Relaxed surfaces of Gd2Sb (I4/mmm)

Miller indices refer to the conventional cell with roughly a = 4.5 Å, c = 17.2 Å. A slab's termination, or an adsorbate's site, needn't be the most stable one. Unless it was free, the lattice is the bulk crystal's, which may come from another functional.

A (001) slab (8 Gd and 4 Sb atoms, net moment 63.9 μB), relaxed in r2SCAN+rVV10:
12
Lattice="4.499 0 0 0 4.499 0 0 0 29.9867" pbc="T T F"
Gd 0 0 7.945
Sb 2.25 2.25 8.338
Gd 2.25 0 10.741
Gd 0 2.25 10.741
Sb 2.25 2.25 13.086
Gd 0 0 13.75
Gd 2.25 2.25 16.237
Sb 0 0 16.901
Gd 2.25 0 19.246
Gd 0 2.25 19.246
Sb 0 0 21.648
Gd 2.25 2.25 22.042

A (112) slab (16 Gd and 8 Sb atoms, net moment 130.9 μB), relaxed in r2SCAN+rVV10:
24
Lattice="6.3626 0 0 0 9.1025 0 0 0 25.6683" pbc="T T F"
Sb 0 1.17 7.765
Gd 3.181 1.732 8.216
Gd 1.587 7.572 8.253
Gd 4.775 7.572 8.253
Gd 0 4.046 8.935
Sb 3.181 4.782 8.918
Sb 3.181 9.024 10.717
Gd 0 0.619 10.936
Gd 1.591 6.317 11.308
Gd 4.771 6.317 11.308
Gd 3.181 2.944 11.74
Sb 0 3.58 12.057
Sb 0 7.954 13.611
Gd 3.181 8.59 13.928
Gd 1.591 5.217 14.36
Gd 4.771 5.217 14.36
Gd 0 1.813 14.732
Sb 3.181 2.51 14.951
Gd 0 7.488 16.733
Sb 3.181 6.752 16.751
Gd 1.587 3.962 17.415
Gd 4.775 3.962 17.415
Gd 3.181 0.699 17.452
Sb 0 1.261 17.904

A (100) slab (20 Gd and 10 Sb atoms, net moment 162.8 μB), relaxed in r2SCAN+rVV10:
30
Lattice="4.499 0 0 0 17.057 0 0 0 24.378" pbc="T T F"
Gd 2.25 0 7.4
Gd 2.25 8.528 7.371
Sb 0 6.234 7.717
Sb 0 10.823 7.717
Gd 0 3.107 7.883
Gd 0 13.95 7.883
Gd 0 0 9.827
Sb 2.25 2.308 9.94
Gd 2.25 5.514 9.905
Gd 0 8.528 9.851
Gd 2.25 11.543 9.905
Sb 2.25 14.749 9.94
Gd 2.25 0 12.189
Gd 0 3.033 12.189
Sb 0 6.204 12.189
Gd 2.25 8.528 12.189
Sb 0 10.853 12.189
Gd 0 14.024 12.189
Sb 2.25 2.308 14.438
Sb 2.25 14.749 14.438
Gd 2.25 5.514 14.473
Gd 0 8.528 14.527
Gd 2.25 11.543 14.473
Gd 0 0 14.551
Gd 0 3.107 16.495
Gd 0 13.95 16.495
Sb 0 6.234 16.661
Sb 0 10.823 16.661
Gd 2.25 0 16.978
Gd 2.25 8.528 17.007

A (118) slab (24 Gd and 12 Sb atoms, net moment 194.2 μB), relaxed in r2SCAN+rVV10:
36
Lattice="6.3626 0 0 3.1813 15.3187 0 0 0 27.5137" pbc="T T F"
Gd 6.363 7.919 8.025
Sb 3.181 8.317 8.235
Gd 4.762 11.017 9.272
Gd 7.963 11.017 9.272
Gd 3.181 5.378 9.672
Sb 6.363 5.494 10.005
Sb 6.363 13.473 10.405
Gd 4.777 8.224 11.076
Gd 7.949 8.224 11.077
Gd 3.182 13.755 11.072
Gd 6.363 2.525 11.345
Sb 3.181 2.912 11.771
Sb 3.181 10.799 12.135
Gd 6.363 11.197 12.72
Gd 1.593 5.543 12.88
Gd 4.77 5.543 12.88
Gd 6.363 15.197 12.987
Sb 6.363 0.248 13.617
Sb 6.363 8.174 13.897
Gd 3.181 8.543 14.526
Gd 1.593 2.879 14.633
Gd 4.77 2.879 14.633
Gd 3.181 12.543 14.793
Sb 6.362 12.941 15.378
Sb 3.181 5.51 15.743
Gd 6.363 5.897 16.168
Gd 1.586 0.198 16.437
Gd 4.777 0.198 16.437
Gd 6.362 9.986 16.442
Sb 3.181 10.268 17.109
Sb 6.363 2.928 17.509
Gd 3.181 3.044 17.842
Gd 4.782 12.724 18.242
Gd 7.943 12.724 18.242
Sb 3.181 0.105 19.279
Gd 6.362 0.503 19.489

A (107) slab (40 Gd and 20 Sb atoms, net moment 323.7 μB), relaxed in r2SCAN+rVV10:
60
Lattice="8.998 0 0 -2.2495 17.9078 0 0 0 26.0932" pbc="T T F"
Gd -0.004 2.397 7.767
Sb 0.016 14.843 7.813
Sb 4.482 14.84 7.815
Gd 6.753 12.7 8.332
Gd 2.244 12.671 8.378
Gd 2.502 0.206 8.546
Gd 6.491 0.21 8.541
Gd -0.001 5.307 9.577
Gd 4.497 5.266 9.585
Gd 6.748 16.205 9.554
Sb 2.255 3.119 9.796
Sb 6.742 3.122 9.803
Sb -0.008 10.799 9.822
Sb 4.506 10.806 9.821
Gd 2.249 15.923 9.783
Gd 2.26 8.442 10.372
Gd 6.737 8.406 10.387
Gd -0.139 13.977 10.874
Gd 4.636 13.975 10.874
Gd -0.001 1.503 11.425
Gd 4.504 1.513 11.467
Sb 4.514 17.11 11.738
Sb -0.013 17.12 11.753
Gd 6.749 11.86 11.947
Gd 2.247 11.965 11.897
Sb 0.007 6.913 12.172
Sb 4.493 6.893 12.165
Gd 2.245 4.548 12.633
Gd 6.754 4.564 12.646
Gd 0 9.996 13.047
Gd 4.499 9.996 13.047
Gd 2.244 15.427 13.447
Gd 6.753 15.444 13.46
Sb -0.007 13.078 13.922
Sb 4.505 13.098 13.928
Gd 2.249 8.131 14.146
Gd 6.751 8.027 14.196
Sb 0.013 2.871 14.34
Sb 4.484 2.881 14.355
Gd 6.744 0.571 14.626
Gd 2.25 0.58 14.668
Gd 0.139 6.015 15.219
Gd 4.362 6.016 15.219
Gd 6.738 11.549 15.721
Gd 2.261 11.586 15.706
Gd 6.749 4.068 16.31
Sb 0.008 9.192 16.271
Sb 4.492 9.186 16.272
Sb 2.256 16.87 16.29
Sb 6.743 16.872 16.297
Gd 2.25 3.786 16.539
Gd 0.001 14.684 16.516
Gd 4.501 14.725 16.508
Gd 8.746 1.877 17.547
Gd 4.757 1.874 17.552
Gd 6.754 7.321 17.715
Gd 2.245 7.291 17.761
Sb -0.016 5.148 18.28
Sb 4.516 5.151 18.278
Gd 0.004 17.595 18.326

A (116) slab (20 Gd and 10 Sb atoms, net moment 162.1 μB), relaxed in r2SCAN+rVV10:
30
Lattice="6.3626 0 0 0 12.7992 0 0 0 26.2716" pbc="T T F"
Gd 0 9.463 7.999
Sb 3.181 9.881 8.174
Gd 1.599 12.706 8.828
Gd 4.763 12.706 8.828
Sb 0 2.499 9.602
Gd 3.181 7.084 9.913
Gd 3.181 2.868 10.235
Sb 0 7.406 10.321
Gd 1.588 10.208 11.002
Gd 4.774 10.208 11.002
Sb 3.181 0.102 11.689
Gd 0 4.58 11.902
Gd 0 0.576 12.223
Sb 3.181 5.077 12.458
Gd 1.591 7.807 13.136
Gd 4.772 7.807 13.136
Sb 0 10.538 13.814
Gd 3.181 2.239 14.049
Gd 3.181 11.034 14.37
Sb 0 2.714 14.582
Gd 1.593 5.407 15.27
Gd 4.77 5.407 15.27
Sb 3.181 8.209 15.951
Gd 0 12.746 16.037
Gd 0 8.53 16.358
Sb 3.181 0.317 16.669
Gd 1.582 2.909 17.444
Gd 4.78 2.909 17.444
Sb 0 5.733 18.098
Gd 3.181 6.152 18.273

A (114) slab (20 Gd and 10 Sb atoms, net moment 162.4 μB), relaxed in r2SCAN+rVV10:
30
Lattice="6.3626 0 0 3.1813 10.6404 0 0 0 26.6642" pbc="T T F"
Gd 3.181 0.568 7.939
Sb 6.363 1.219 8.083
Gd 1.587 4.086 8.118
Gd 4.775 4.086 8.118
Sb 3.181 6.778 8.401
Gd 6.363 7.314 8.905
Gd 3.181 9.34 10.156
Sb 6.363 9.875 10.729
Gd 1.597 2.102 10.767
Gd 4.765 2.102 10.767
Sb 6.363 4.875 10.877
Gd 3.181 5.439 11.34
Gd 6.363 7.417 12.794
Sb 3.181 8.001 13.185
Gd 1.591 0.178 13.332
Gd 4.772 0.178 13.332
Sb 3.181 2.995 13.479
Gd 6.363 3.579 13.87
Gd 3.181 5.557 15.325
Sb 6.363 6.121 15.787
Sb 6.363 1.121 15.936
Gd 4.765 8.894 15.897
Gd 7.96 8.894 15.897
Gd 3.181 1.656 16.508
Gd 6.363 3.682 17.759
Sb 3.181 4.218 18.263
Gd 4.775 6.91 18.546
Gd 7.95 6.91 18.546
Sb 6.363 9.777 18.581
Gd 3.181 10.428 18.725

A (213) slab (48 Gd and 24 Sb atoms, net moment 394.8 μB), relaxed in r2SCAN+rVV10:
72
Lattice="10.0601 0 0 -2.012 18.0935 0 0 0 26.7605" pbc="T T F"
Gd -0.252 17.464 7.776
Gd 3.136 5.362 8.212
Gd 2.045 14.554 8.162
Gd 3.66 8.763 8.371
Sb 5.978 6.452 8.528
Sb 5.038 15.492 8.532
Gd 2.978 17.923 8.492
Sb 3.033 2.334 8.733
Sb 2.155 11.544 8.779
Gd 8.123 0.237 9.39
Gd 6.824 9.302 9.468
Gd 5.971 3.501 9.649
Gd 4.99 12.586 9.688
Gd 8.856 6.174 9.838
Gd 7.987 15.211 9.821
Gd 0.008 9.657 10.094
Sb 1.884 7.13 10.398
Sb 0.944 16.256 10.474
Gd 0.986 0.701 10.612
Sb 8.051 12.165 10.584
Sb 9.019 3.174 10.689
Gd 4.051 0.986 11.436
Gd 1.982 4.14 11.434
Gd 2.986 9.997 11.421
Gd 1.02 13.197 11.366
Gd 4.98 6.855 11.567
Gd 4.008 15.892 11.58
Sb 8.027 7.91 12.222
Sb 7.012 16.935 12.285
Gd 7.031 1.333 12.371
Gd 6.047 10.417 12.461
Sb 5.025 3.875 12.643
Sb 4.015 12.918 12.647
Gd -0.896 10.685 13.231
Gd 7.087 13.9 13.248
Gd 8.057 4.892 13.312
Gd 0.997 7.511 13.448
Gd -0.11 1.718 13.529
Gd -0.045 16.596 13.512
Sb 4.029 8.528 14.118
Sb 3.027 17.579 14.113
Gd 3.007 1.986 14.3
Gd 2.023 11.07 14.39
Sb 1.027 4.492 14.539
Sb 0.03 13.562 14.476
Gd 4.074 5.548 15.194
Gd 3.034 14.605 15.181
Gd 6.068 2.405 15.34
Gd 7.072 8.262 15.327
Gd 5.003 11.417 15.325
Gd 6.022 17.299 15.394
Sb 0.035 9.229 16.072
Gd 8.068 11.701 16.149
Sb 1.004 0.238 16.176
Sb 6.098 14.24 16.286
Sb 7.17 5.272 16.362
Gd 9.046 2.746 16.667
Gd 0.198 6.229 16.923
Gd -0.945 15.286 16.939
Gd 3.083 8.902 17.112
Gd 2.052 17.91 17.073
Gd 2.23 3.101 17.293
Gd 0.931 12.166 17.37
Sb 6.899 0.859 17.982
Sb 6.021 10.068 18.027
Sb 3.076 5.951 18.232
Sb 2.004 15.004 18.228
Gd 4.064 12.573 18.269
Gd 5.394 3.64 18.39
Gd 5.918 7.041 18.548
Gd 4.997 15.943 18.598
Gd 7.294 13.032 18.984

A (107) slab (20 Gd and 10 Sb atoms, net moment 161.3 μB), relaxed in r2SCAN+rVV10 with the first 15 atoms held:
30
Lattice="4.499 0 0 -2.2495 17.9078 0 0 0 28.0623" pbc="T T F"
Sb 0 5.175 11.802
Gd 2.25 0.106 11.889
Sb 2.25 12.944 11.975
Gd 0 10.632 12.43
Gd 2.25 16.035 12.96
Gd 2.25 3.531 13.49
Sb 0 1.219 13.944
Gd 0 14.057 14.031
Sb 2.25 8.988 14.118
Gd 0 6.676 14.573
Gd 2.25 12.079 15.102
Gd 0 17.483 15.632
Sb 2.25 15.171 16.087
Gd 0 10.101 16.174
Sb 2.25 5.032 16.261
Sb 0 3.04 7.792
Gd 2.25 0.891 8.304
Gd 0 6.49 8.838
Gd 2.25 4.236 9.631
Sb 2.25 16.938 9.757
Gd 0 14.734 10.514
Gd 0 2.159 10.857
Gd 2.249 7.401 11.441
Gd 0 2.816 16.565
Gd 2.249 8.01 17.21
Gd 0 13.392 17.547
Sb 2.25 11.181 18.282
Gd 0.001 5.706 18.608
Gd 0 9.286 19.71
Sb 2.25 7.206 20.23

A (219) slab (32 Gd and 16 Sb atoms, net moment 260.6 μB), relaxed in r2SCAN+rVV10 with the first 19 atoms held:
48
Lattice="10.0601 0 0 -3.018 12.4383 0 0 0 26.0491" pbc="T T F"
Gd 4.024 3.775 10.914
Sb 7.042 4.987 11.094
Gd 1.006 8.788 11.461
Sb 8.048 0.149 11.829
Gd 1.006 1.362 12.008
Gd 4.024 9.52 12.151
Gd 0 5.239 12.294
Sb 3.018 6.452 12.473
Gd 7.042 10.252 12.841
Sb 4.024 1.614 13.208
Gd 7.042 2.827 13.388
Gd 0 10.984 13.531
Gd 6.036 6.704 13.674
Sb -1.006 7.917 13.853
Gd 3.018 11.717 14.22
Sb 0 3.078 14.588
Gd 3.018 4.291 14.767
Gd 9.054 0.011 14.91
Gd 2.012 8.168 15.053
Sb 7.145 8.141 7.747
Gd 5.815 5.028 7.987
Gd -0.082 9.517 8.098
Sb 5.121 2.067 8.423
Gd 2.197 1.02 8.488
Gd -1.06 5.731 8.573
Sb 2.975 9.649 9.069
Gd 6.071 10.861 9.234
Gd 2.07 6.525 9.253
Gd 8.026 2.354 9.633
Sb 0.966 3.577 9.72
Gd 5.056 7.373 10.028
Sb -1.029 11.152 10.536
Gd 2.026 12.318 10.594
Gd 8.084 8.021 10.787
Sb 5.059 9.379 15.123
Gd 2.011 0.707 15.679
Sb 6.1 4.545 15.93
Gd -0.902 5.713 16.092
Gd 5.022 1.525 16.385
Gd -2.033 9.637 16.447
Sb 1.054 10.825 16.603
Gd 8.025 2.335 17.124
Gd 5.007 7.173 17.241
Sb 2.076 5.978 17.312
Gd 4.1 10.949 17.6
Gd 1.136 3.021 17.757
Sb 6.915 12.37 17.941
Gd 4.303 4.078 18.433

A (105) slab (32 Gd and 16 Sb atoms, net moment 261 μB), relaxed in r2SCAN+rVV10:
48
Lattice="4.499 0 0 0 28.2306 0 0 0 26.2532" pbc="T T F"
Gd 0 2.192 7.596
Sb 0 10.935 8.509
Sb 2.25 24.876 8.661
Gd 0 14.275 8.82
Gd 2.25 0.036 8.885
Gd 0 5.333 8.953
Gd 2.25 19.368 9.11
Gd 2.25 8.725 9.266
Gd 0 22.671 9.377
Sb 2.25 3.188 9.577
Sb 0 17.314 9.632
Gd 2.25 12.401 10.184
Gd 0 26.379 10.3
Sb 0 7.358 11.253
Sb 2.25 21.38 11.395
Gd 0 1.826 11.474
Gd 2.25 16.032 11.52
Gd 0 10.574 11.641
Gd 2.25 24.612 11.803
Gd 2.25 5.11 12.104
Sb 0 13.776 12.076
Gd 0 19.16 12.225
Sb 2.25 27.838 12.179
Gd 2.25 8.78 13.066
Gd 0 22.811 13.188
Gd 2.25 12.431 14.028
Sb 0 3.753 14.074
Gd 0 26.481 14.149
Sb 2.25 17.815 14.177
Gd 0 6.979 14.45
Gd 2.25 21.017 14.612
Gd 0 15.559 14.733
Gd 2.25 1.535 14.779
Sb 0 10.211 14.858
Sb 2.25 24.233 15.001
Gd 2.25 5.212 15.953
Gd 0 19.19 16.07
Sb 2.25 14.277 16.621
Sb 0 0.173 16.676
Gd 2.25 8.92 16.877
Gd 0 22.866 16.987
Gd 0 12.223 17.144
Gd 2.25 26.258 17.301
Gd 0 3.324 17.368
Gd 2.25 17.316 17.433
Sb 0 6.715 17.592
Sb 2.25 20.657 17.745
Gd 2.25 1.169 18.658
